Relaxed point defects in Al2BiAs (I-42d)

Each is one defect in a periodic cell, named by the atoms that it adds and removes. Nearby atoms may have rearranged, and its site needn't be the most stable one. Unless it was free, the lattice is the bulk crystal's, which may come from another functional.

V in place of one Al atom (Al23As12Bi12V, charge -4, atomic moments summing to 2.9 μB), relaxed in HSE06:
48
Lattice="3.0114 -9.0343 -5.9771 3.0114 9.0343 -5.9771 9.0343 -3.0114 5.9771" pbc="T T T"
Bi 6.035 -2.877 -8.985
As 9.006 -0.073 -8.675
Al 4.541 -4.688 -7.62
Al 4.584 1.327 -7.511
Al 7.66 -1.461 -7.22
As 6.074 -5.887 -6.246
Bi 3.037 -3.059 -5.986
As 6.034 -0.015 -5.964
Bi 3.028 3.025 -6.001
Bi 3.082 -8.85 -5.917
Bi 8.877 -3.338 -5.635
Al 13.378 -4.415 -4.582
Al 10.745 -1.601 -4.624
V 5.15 -7.515 -4.464
Al 4.737 -1.535 -4.483
Al 7.37 1.537 -4.53
Al 4.704 4.58 -4.468
Al 6.552 -5.387 -3.823
Bi 3.12 -6.067 -3.07
Bi 9.079 -0.034 -3.065
As 6.085 3.064 -3.065
Bi 9.124 -6.066 -3
As 5.998 -3.038 -2.976
As 12.061 -2.987 -2.998
Bi 3.017 -0.019 -3.006
Al 4.52 1.803 -1.594
Al 10.547 -10.341 -1.54
Al 7.616 -7.782 -1.47
Al 4.42 -4.255 -1.483
Al 10.593 -4.333 -1.5
Al 7.53 -1.717 -1.524
Al 10.54 1.725 -1.539
Al 7.494 4.457 -1.481
Al 1.41 -1.632 -1.445
Bi 6.058 -5.981 -0.078
Bi 6.005 0.048 -0.081
As 9.054 3.065 -0.079
As 9.111 -9.051 0.037
As 9.051 -3.023 -0.04
As 2.946 -2.932 0.012
Al 4.078 -1.208 1.438
Al 7.769 1.529 1.398
Al 7.693 -4.46 1.504
Al 10.344 -1.512 1.467
Al 10.367 -7.557 1.571
Bi 5.919 -2.868 2.863
As 9.015 0.013 2.892
As 9.025 -5.986 2.956

V in place of one Al atom (Al23As12Bi12V, charge -3, atomic moments summing to 2.5 μB), relaxed in HSE06:
48
Lattice="3.0114 -9.0343 -5.9771 3.0114 9.0343 -5.9771 9.0343 -3.0114 5.9771" pbc="T T T"
Bi 6.025 -2.893 -8.983
As 9.017 -0.011 -8.865
Al 4.547 -4.708 -7.606
Al 4.547 1.316 -7.477
Al 7.692 -1.403 -7.34
As 6.178 -5.834 -6.272
Bi 3.038 -3.062 -5.991
As 6.068 -0.015 -6.002
Bi 3.093 -8.884 -5.899
As 5.967 6.087 -5.947
Bi 8.861 -3.253 -5.686
Al 13.37 -4.435 -4.563
Al 10.741 -1.585 -4.609
V 5.016 -7.322 -4.502
Al 4.76 -1.531 -4.52
Al 7.376 1.524 -4.532
Al 4.692 4.564 -4.46
Al 6.554 -5.315 -3.817
As 6.095 3.05 -3.07
Bi 3.034 -6.038 -3.004
Bi 9.112 -6.04 -3.014
As 5.981 -3.008 -2.96
As 12.057 -2.985 -3.003
Bi 3.022 -0.033 -3.039
Bi 9.064 -0.036 -3.041
Al 4.534 1.771 -1.634
Al 10.572 -10.328 -1.494
Al 7.605 -7.783 -1.525
Al 4.413 -4.252 -1.482
Al 10.591 -4.326 -1.506
Al 7.505 -1.707 -1.501
Al 1.434 -1.64 -1.456
Al 10.534 1.717 -1.533
Al 7.467 4.411 -1.439
Bi 6.048 -5.999 -0.097
As 9.053 3.044 -0.06
As 9.086 -9.035 0.025
As 9.042 -3.02 -0.037
Bi 5.976 0.04 -0.038
Bi 12.039 0.01 0
Al 7.758 1.524 1.422
Al 7.703 -4.496 1.474
Al 10.326 -1.513 1.481
Al 4.251 -1.438 1.548
Al 10.347 -7.539 1.557
As 9.009 0.007 2.917
As 9.022 -5.983 2.969
Bi 6.007 -2.971 2.978
